Relaxed structures from a DFT study of a single Cu adatom on graphene under 3% of biaxial tension

They can include metastable forms and reference structures, such as a clean host or a free molecule. Learned potentials proposed many of the starting structures, and made any amorphous part.

A clean slab (C50), relaxed in r2SCAN+rVV10:
50
Lattice="12.6427 0 0 6.3214 10.9489 0 0 0 15.5" pbc="T T F"
C 0 0 2
C 2.529 0 2
C 5.057 0 2
C 7.586 0 2
C 10.114 0 2
C 1.264 0.73 2
C 3.793 0.73 2
C 6.321 0.73 2
C 8.85 0.73 2
C 11.379 0.73 2
C 1.264 2.19 2
C 3.793 2.19 2
C 6.321 2.19 2
C 8.85 2.19 2
C 11.379 2.19 2
C 2.529 2.92 2
C 5.057 2.92 2
C 7.586 2.92 2
C 10.114 2.92 2
C 12.643 2.92 2
C 2.529 4.38 2
C 5.057 4.38 2
C 7.586 4.38 2
C 10.114 4.38 2
C 12.643 4.38 2
C 3.793 5.109 2
C 6.321 5.109 2
C 8.85 5.109 2
C 11.379 5.109 2
C 13.907 5.109 2
C 3.793 6.569 2
C 6.321 6.569 2
C 8.85 6.569 2
C 11.379 6.569 2
C 13.907 6.569 2
C 5.057 7.299 2
C 7.586 7.299 2
C 10.114 7.299 2
C 12.643 7.299 2
C 15.171 7.299 2
C 5.057 8.759 2
C 7.586 8.759 2
C 10.114 8.759 2
C 12.643 8.759 2
C 15.171 8.759 2
C 6.321 9.489 2
C 8.85 9.489 2
C 11.379 9.489 2
C 13.907 9.489 2
C 16.436 9.489 2

A clean slab (C50), relaxed in rev-vdW-DF2:
50
Lattice="12.6891 0 0 6.3446 10.9891 0 0 0 15.5569" pbc="T T F"
C 0 0 2.007
C 2.538 0 2.007
C 5.076 0 2.007
C 7.613 0 2.007
C 10.151 0 2.007
C 1.269 0.733 2.007
C 3.807 0.733 2.007
C 6.345 0.733 2.007
C 8.882 0.733 2.007
C 11.42 0.733 2.007
C 1.269 2.198 2.007
C 3.807 2.198 2.007
C 6.345 2.198 2.007
C 8.882 2.198 2.007
C 11.42 2.198 2.007
C 2.538 2.93 2.007
C 5.076 2.93 2.007
C 7.614 2.93 2.007
C 10.151 2.93 2.007
C 12.689 2.93 2.007
C 2.538 4.396 2.007
C 5.076 4.396 2.007
C 7.613 4.396 2.007
C 10.151 4.396 2.007
C 12.689 4.396 2.007
C 3.807 5.128 2.007
C 6.345 5.128 2.007
C 8.882 5.128 2.007
C 11.42 5.128 2.007
C 13.958 5.128 2.007
C 3.807 6.593 2.007
C 6.345 6.593 2.007
C 8.882 6.593 2.007
C 11.42 6.593 2.007
C 13.958 6.593 2.007
C 5.076 7.326 2.007
C 7.613 7.326 2.007
C 10.151 7.326 2.007
C 12.689 7.326 2.007
C 15.227 7.326 2.007
C 5.076 8.791 2.007
C 7.613 8.791 2.007
C 10.151 8.791 2.007
C 12.689 8.791 2.007
C 15.227 8.791 2.007
C 6.345 9.524 2.007
C 8.882 9.524 2.007
C 11.42 9.524 2.007
C 13.958 9.524 2.007
C 16.496 9.524 2.007

A clean slab (C50), relaxed in PBEsol:
50
Lattice="12.6628 0 0 6.3314 10.9663 0 0 0 15.5246" pbc="T T F"
C 0 0 2.003
C 2.533 0 2.003
C 5.065 0 2.003
C 7.598 0 2.003
C 10.13 0 2.003
C 1.266 0.731 2.003
C 3.799 0.731 2.003
C 6.331 0.731 2.003
C 8.864 0.731 2.003
C 11.397 0.731 2.003
C 1.266 2.193 2.003
C 3.799 2.193 2.003
C 6.331 2.193 2.003
C 8.864 2.193 2.003
C 11.397 2.193 2.003
C 2.533 2.924 2.003
C 5.065 2.924 2.003
C 7.598 2.924 2.003
C 10.13 2.924 2.003
C 12.663 2.924 2.003
C 2.533 4.386 2.003
C 5.065 4.386 2.003
C 7.598 4.386 2.003
C 10.13 4.386 2.003
C 12.663 4.386 2.003
C 3.799 5.118 2.003
C 6.331 5.118 2.003
C 8.864 5.118 2.003
C 11.397 5.118 2.003
C 13.929 5.118 2.003
C 3.799 6.58 2.003
C 6.331 6.58 2.003
C 8.864 6.58 2.003
C 11.397 6.58 2.003
C 13.929 6.58 2.003
C 5.065 7.311 2.003
C 7.598 7.311 2.003
C 10.13 7.311 2.003
C 12.663 7.311 2.003
C 15.195 7.311 2.003
C 5.065 8.773 2.003
C 7.598 8.773 2.003
C 10.13 8.773 2.003
C 12.663 8.773 2.003
C 15.195 8.773 2.003
C 6.331 9.504 2.003
C 8.864 9.504 2.003
C 11.397 9.504 2.003
C 13.929 9.504 2.003
C 16.462 9.504 2.003
